Relaxed structures from a DFT study of an interstitial N2 molecule in amorphous In-Ga-Zn oxide (In:Ga:Zn = 3:1:1)

They can include metastable forms and reference structures, such as a clean host or a free molecule. Learned potentials proposed many of the starting structures, and made any amorphous part.

A periodic cell (Ga14In42N2O98Zn14), relaxed in r2SCAN:
170
Lattice="13.0071 0 0 0 13.0071 0 0 0 13.0071" pbc="T T T"
O 3.146 5.781 0.049
O 2.298 8.495 0.041
O 3.663 11.22 0.228
O 8.19 8.303 0.313
O 10.338 5.741 0.523
Ga 4.998 5.966 0.546
O 6.413 10.324 0.519
Ga 11.642 7.075 0.648
Zn 11.543 10.342 0.637
Ga 1.813 6.849 0.722
O 6.914 5.473 0.757
Zn 8.438 10.256 0.756
O 9.127 0.815 0.858
Ga 8.13 2.295 0.908
In 3.233 3.426 0.902
In 12.552 2.363 1.01
O 1.163 3.736 0.985
In 1.857 10.312 0.989
O 5.37 7.658 1.273
O 1.595 12.573 1.267
Ga 3.269 0.356 1.363
O 6.352 2.24 1.521
O 12.057 8.689 1.541
Ga 5.015 10.892 1.486
O 4.48 4.752 2.007
In 7.427 7.275 2
O 11.604 11.755 2.109
Zn 10.057 0.019 2.275
O 8.629 3.448 2.308
O 4.77 12.615 2.26
O 11.749 3.669 2.385
In 6.543 4.198 2.399
O 8.883 11.251 2.386
In 10.109 5.025 2.484
O 1.809 6.663 2.529
O 3.435 1.939 2.562
O 11.92 6.399 2.704
In 0.442 4.966 2.861
O 1.15 10.106 2.887
O 4.297 10.058 2.929
O 0.281 1.543 3.062
O 9.078 6.72 3.098
In 0.431 12.194 3.16
In 5.534 1.383 3.272
Ga 12.279 8.125 3.294
In 3.538 5.858 3.508
O 6.337 6.047 3.481
O 7.461 8.995 3.517
Zn 10.557 10.913 3.57
O 10.305 1.145 3.843
Ga 2.015 1.763 3.794
O 2.126 4.169 3.796
O 2.256 12.893 3.91
In 7.597 11.279 4.033
O 7.271 0.42 4.1
In 5.487 8.736 4.183
Zn 2.15 9.012 4.182
O 10.964 9.151 4.179
In 8.625 2.411 4.301
In 11.824 2.644 4.267
O 6.539 3.158 4.294
In 3.905 11.707 4.395
O 9.997 4.08 4.515
O 3.664 7.775 4.475
In 9.178 8.11 4.611
O 12.209 11.738 4.841
O 0.35 8.158 4.851
O 12.636 4.576 5.026
O 5.807 10.698 5.116
O 4.744 0.605 5.152
O 9.326 11.516 5.171
O 4.218 5.229 5.376
In 6.311 5.188 5.35
O 2.704 10.404 5.43
Zn 10.796 12.998 5.503
O 1.888 2.134 5.591
Ga 10.951 5.154 5.701
O 10.488 6.925 5.806
In 12.442 9.933 5.778
In 2.009 4.323 5.912
O 6.118 7.431 5.901
O 11.82 1.713 6.129
In 6.803 0.774 6.193
O 8.66 1.722 6.29
O 1.953 6.338 6.545
O 8.585 9.004 6.471
In 3.947 7.024 6.576
In 3.591 1.454 6.723
Ga 0.558 7.414 6.825
O 7.077 4.357 7.011
Zn 5.528 10.665 7.086
Zn 0.384 1.895 7.203
Ga 7.263 7.923 7.246
O 3.537 3.558 7.297
O 0.712 9.164 7.277
O 11.013 9.993 7.305
In 9.103 11.135 7.251
O 10.479 4.458 7.355
O 7.039 12.072 7.42
In 2.414 10.426 7.475
O 10.536 12.749 7.534
O 0.784 3.931 7.639
O 5.524 1.632 7.659
In 10.292 1.917 7.661
In 10.303 7.962 7.683
O 4.08 11.891 7.709
O 3.734 8.787 7.763
O 0.905 11.859 7.959
O 8.47 6.848 8.099
O 12.263 6.827 8.056
O 2.045 1.426 8.209
O 5.051 6.16 8.241
Zn 12.004 11.605 8.24
In 5.424 3.939 8.264
O 6.34 9.187 8.275
In 12.101 4.555 8.645
In 8.505 4.826 8.553
O 12.068 2.338 8.907
In 2.23 3.35 9.036
In 5.592 12.94 8.979
O 9.354 3.007 9.147
O 8.818 10.771 9.311
In 4.794 7.869 9.375
In 1.903 12.854 9.522
O 10.337 8.404 9.743
Ga 7.218 10.065 9.714
O 6.91 4.064 9.795
O 4.149 3.396 9.896
O 11.964 11.103 10.114
O 3.016 6.908 10.175
O 5.951 11.267 10.225
In 12.136 7.435 10.327
O 3.876 0.177 10.371
O 6.407 1.234 10.433
O 2.179 10.894 10.396
In 8.258 2.04 10.538
O 11.899 5.391 10.514
Zn 10.253 10.358 10.547
O 0.798 8.61 10.576
O 9.903 0.763 10.826
O 1.751 4.214 10.832
O 7.313 8.588 10.785
Ga 0.434 10.395 10.845
In 11.82 1.616 10.867
O 8.913 5.655 10.932
O 0.682 0.65 10.959
In 3.67 5.152 11.072
O 4.315 9.072 11.118
Ga 2.523 8.301 11.219
In 4.115 11.213 11.201
In 4.702 1.964 11.382
In 9.142 7.659 11.481
In 7.055 4.876 11.706
O 5.51 6.431 11.669
Zn 10.396 4.707 11.871
Zn 0.3 4.616 11.992
O 11.116 8.014 12.122
O 11.793 3.314 12.178
O 8.234 3.169 12.305
O 4.859 3.853 12.422
In 6.05 8.518 12.458
O 9.96 10.842 12.522
Zn 10.051 12.81 12.481
N 7.231 12.54 12.589
N 6.277 0.049 12.733
O 0.264 10.775 12.658
Zn 0.534 12.775 12.651
O 3.384 1.51 12.943
O 11.876 0.696 13.001
O 0.234 6.325 12.979

A periodic cell (Ga14In42N2O98Zn14), relaxed in HSE06:
170
Lattice="13.0071 0 0 0 13.0071 0 0 0 13.0071" pbc="T T T"
O 11.899 0.735 0.005
O 2.284 8.499 0.04
O 3.159 5.8 0.061
O 3.677 11.197 0.21
O 8.197 8.292 0.324
O 10.369 5.729 0.546
O 6.414 10.323 0.502
Ga 5.013 5.958 0.552
Ga 11.651 7.072 0.644
Zn 11.55 10.343 0.643
Ga 1.82 6.853 0.732
O 6.916 5.451 0.761
Zn 8.435 10.254 0.757
O 9.123 0.814 0.862
Ga 8.123 2.289 0.911
In 3.242 3.425 0.921
In 12.565 2.392 1.014
O 1.182 3.733 1.019
In 1.873 10.33 0.962
O 5.401 7.649 1.267
O 1.609 12.581 1.255
Ga 3.267 0.378 1.371
O 6.356 2.231 1.549
Ga 5.025 10.905 1.471
O 12.027 8.675 1.556
O 4.481 4.76 2.023
In 7.439 7.26 2.002
O 11.597 11.757 2.116
O 4.762 12.625 2.247
Zn 10.04 0.02 2.288
O 8.632 3.44 2.307
O 11.753 3.664 2.401
In 6.546 4.185 2.399
O 8.872 11.244 2.406
In 10.109 5.018 2.493
O 1.801 6.661 2.529
O 3.42 1.938 2.582
O 11.924 6.377 2.723
In 0.439 4.963 2.875
O 1.187 10.129 2.851
O 4.346 10.082 2.932
O 0.274 1.54 3.08
O 9.098 6.727 3.087
In 0.429 12.174 3.146
In 5.537 1.374 3.285
Ga 12.244 8.097 3.301
In 3.515 5.861 3.506
O 6.397 6.01 3.48
O 7.46 8.976 3.53
Zn 10.55 10.892 3.564
Ga 2.003 1.724 3.808
O 2.111 4.216 3.829
O 10.296 1.147 3.855
O 2.242 12.869 3.91
O 7.251 0.402 4.124
In 7.605 11.277 4.053
In 5.493 8.756 4.191
Zn 2.147 9.021 4.168
O 10.937 9.13 4.182
In 8.621 2.412 4.308
In 11.815 2.637 4.274
O 6.543 3.141 4.289
O 3.68 7.779 4.447
In 3.915 11.713 4.379
O 9.983 4.074 4.518
In 9.156 8.092 4.618
O 0.338 8.176 4.829
O 12.214 11.712 4.829
O 12.607 4.554 5.041
O 4.723 0.605 5.15
O 5.826 10.704 5.116
O 9.326 11.501 5.185
In 6.291 5.18 5.335
O 4.216 5.245 5.362
O 2.756 10.395 5.414
Zn 10.81 12.983 5.498
O 1.905 2.148 5.591
Ga 10.933 5.148 5.704
O 10.464 6.915 5.812
In 12.399 9.909 5.76
In 2.006 4.335 5.923
O 6.112 7.434 5.892
O 11.817 1.712 6.137
In 6.806 0.775 6.204
O 8.657 1.716 6.282
O 1.949 6.351 6.526
In 3.945 7.033 6.547
O 8.574 8.983 6.481
In 3.601 1.494 6.717
Ga 0.569 7.432 6.831
O 7.036 4.36 6.995
Zn 5.554 10.688 7.086
Zn 0.385 1.919 7.209
O 0.712 9.189 7.233
O 3.54 3.58 7.302
Ga 7.244 7.909 7.253
O 11.004 9.97 7.299
In 9.112 11.126 7.255
O 10.471 4.488 7.375
In 2.42 10.436 7.439
O 7.05 12.084 7.426
O 10.55 12.729 7.531
O 5.512 1.616 7.648
In 10.288 1.877 7.662
O 0.795 3.941 7.656
In 10.279 7.946 7.683
O 4.091 11.854 7.742
O 3.683 8.763 7.751
O 12.268 6.847 8.044
O 0.931 11.853 7.974
O 8.455 6.825 8.089
O 2.06 1.438 8.212
O 5.038 6.189 8.219
Zn 12.025 11.572 8.238
In 5.412 3.992 8.278
O 6.32 9.169 8.287
In 8.487 4.799 8.5
In 12.103 4.568 8.631
O 12.036 2.368 8.912
In 2.246 3.357 9.038
In 5.579 12.948 8.983
O 9.263 2.953 9.075
In 4.737 7.88 9.345
O 8.805 10.756 9.298
In 1.916 12.858 9.519
O 10.329 8.386 9.737
Ga 7.204 10.061 9.713
O 6.905 4.134 9.784
O 4.158 3.416 9.898
O 11.968 11.061 10.104
O 3.019 6.893 10.199
O 5.944 11.272 10.217
In 12.133 7.454 10.309
O 3.876 0.181 10.376
O 6.395 1.257 10.42
O 2.174 10.918 10.43
In 8.258 2.025 10.542
O 11.931 5.412 10.49
Zn 10.243 10.36 10.541
O 0.803 8.608 10.576
O 9.927 0.798 10.839
O 1.773 4.202 10.831
O 7.341 8.618 10.816
O 0.662 0.633 10.933
In 11.837 1.64 10.871
Ga 0.442 10.392 10.85
O 8.933 5.665 10.977
In 3.674 5.149 11.1
O 4.313 9.062 11.102
Ga 2.523 8.291 11.23
In 4.116 11.205 11.187
In 4.696 1.976 11.379
In 9.145 7.664 11.491
In 7.082 4.892 11.704
O 5.524 6.416 11.688
Zn 10.444 4.749 11.872
Zn 0.321 4.638 11.971
O 11.12 7.99 12.11
O 11.823 3.332 12.169
O 8.174 3.137 12.296
O 4.824 3.844 12.436
In 6.06 8.508 12.459
O 9.965 10.851 12.524
N 7.232 12.554 12.542
Zn 10.069 12.828 12.488
Zn 0.532 12.783 12.645
N 6.284 0.044 12.731
O 0.265 10.779 12.659
O 3.402 1.522 12.953
O 0.245 6.323 12.991
